Relaxed point defects in MgCuPd2 (P4/mmm)

Each is one defect in a periodic cell, named by the atoms that it adds and removes. Nearby atoms may have rearranged, and its site needn't be the most stable one. Unless it was free, the lattice is the bulk crystal's, which may come from another functional.

One Mg vacancy (Cu16Mg15Pd32), relaxed in r2SCAN:
63
Lattice="0 8.49 -6.303 8.49 0 -6.303 0 -8.49 -6.303" pbc="T T T"
Pd 6.368 -4.219 -14.189
Pd 4.271 -2.122 -14.189
Pd 6.385 0 -14.21
Pd 4.271 2.122 -14.189
Pd 6.368 4.219 -14.189
Pd 2.084 0 -14.085
Cu 6.387 -2.103 -12.606
Mg 4.27 0 -12.606
Cu 6.387 2.103 -12.606
Pd 2.084 0 -11.127
Pd 6.368 -4.219 -11.023
Pd 4.271 -2.122 -11.023
Pd 6.385 0 -11.002
Pd 4.271 2.122 -11.023
Pd 6.368 4.219 -11.023
Cu 6.385 -6.385 -9.515
Mg 4.245 -4.245 -9.455
Cu 2.105 -2.105 -9.515
Mg 0 0 -9.527
Mg 4.245 0 -9.455
Cu 2.105 2.105 -9.515
Mg 4.245 4.245 -9.455
Cu 6.385 6.385 -9.515
Cu 2.105 -6.385 -9.394
Cu 6.385 -2.105 -9.394
Cu 6.385 2.105 -9.394
Cu 2.105 6.385 -9.394
Pd 2.122 -4.219 -7.886
Pd 0 -2.105 -7.907
Pd 4.219 -2.122 -7.886
Pd 2.105 0 -7.907
Pd 0 2.105 -7.907
Pd 4.219 2.122 -7.886
Pd 2.122 4.219 -7.886
Pd 0 -6.406 -7.782
Pd 6.406 0 -7.782
Pd 0 6.406 -7.782
Cu 2.159 -6.331 -6.303
Mg 0 -4.22 -6.303
Mg 4.245 -4.245 -6.303
Cu 6.331 -2.159 -6.303
Cu 2.103 -2.103 -6.303
Mg 0 0 -6.303
Mg 4.22 0 -6.303
Cu 2.103 2.103 -6.303
Cu 6.331 2.159 -6.303
Mg 0 4.22 -6.303
Mg 4.245 4.245 -6.303
Cu 2.159 6.331 -6.303
Pd 0 -6.406 -4.824
Pd 6.406 0 -4.824
Pd 0 6.406 -4.824
Pd 2.122 -4.219 -4.72
Pd 0 -2.105 -4.699
Pd 4.219 -2.122 -4.72
Pd 2.105 0 -4.699
Pd 0 2.105 -4.699
Pd 4.219 2.122 -4.72
Pd 2.122 4.219 -4.72
Mg 0 -4.245 -3.152
Mg 4.245 0 -3.152
Mg 0 4.245 -3.152
Mg 0 0 -3.079
